Relaxed point defects in NpAgO4 (Cmmm)

Each is one defect in a periodic cell, named by the atoms that it adds and removes. Nearby atoms may have rearranged, and its site needn't be the most stable one. Unless it was free, the lattice is the bulk crystal's, which may come from another functional.

One interstitial He atom (Ag8HeNp8O32), relaxed in r2SCAN with the lattice free:
49
Lattice="-0.1368 6.8307 6.9981 -7.2664 -6.6847 0 14.5328 13.3694 13.9963" pbc="T T T"
O -3.568 -2.037 1.75
O 0.279 1.199 1.75
O -1.699 0 3.427
O -5.414 -3.263 3.481
Np -3.598 -3.298 3.501
Ag -3.635 0.138 5.139
Ag -0.13 3.376 5.14
O 0.037 1.226 5.223
O 3.654 4.659 5.215
O -5.483 0.032 6.908
O 1.719 3.481 6.908
O -1.847 0.045 6.971
Np 3.531 3.426 6.996
O -1.917 3.469 6.972
Np 7.236 6.666 6.996
Np -0.028 6.773 6.996
O -3.739 2.278 8.748
Ag -0.07 3.376 8.748
O 3.523 4.675 8.748
O -0.021 5.524 8.748
Ag 3.572 6.822 8.748
O 7.241 7.92 8.748
Np 3.531 3.426 10.499
O 5.419 6.73 10.524
Np 7.236 6.666 10.499
Np -0.028 6.773 10.499
O 5.349 10.154 10.524
O 1.719 3.481 10.587
O 1.784 6.717 10.587
O -0.153 5.539 12.28
O 7.303 7.911 12.273
O 3.466 8.972 12.273
O 10.921 11.344 12.28
Ag 3.632 6.823 12.356
Ag 7.137 10.06 12.355
O 9.119 10.107 14.014
Np 10.935 10.071 13.994
O 8.916 13.46 14.015
O 5.202 10.2 14.067
O 12.834 13.369 14.068
He 5.386 8.442 15.746
O 3.225 8.999 15.746
Ag 7.318 10.073 15.746
O 7.069 12.235 15.746
Ag 10.719 13.495 15.746
O 5.202 10.2 17.424
O 8.916 13.46 17.477
O 7.114 12.224 19.212
O 10.732 15.657 19.219
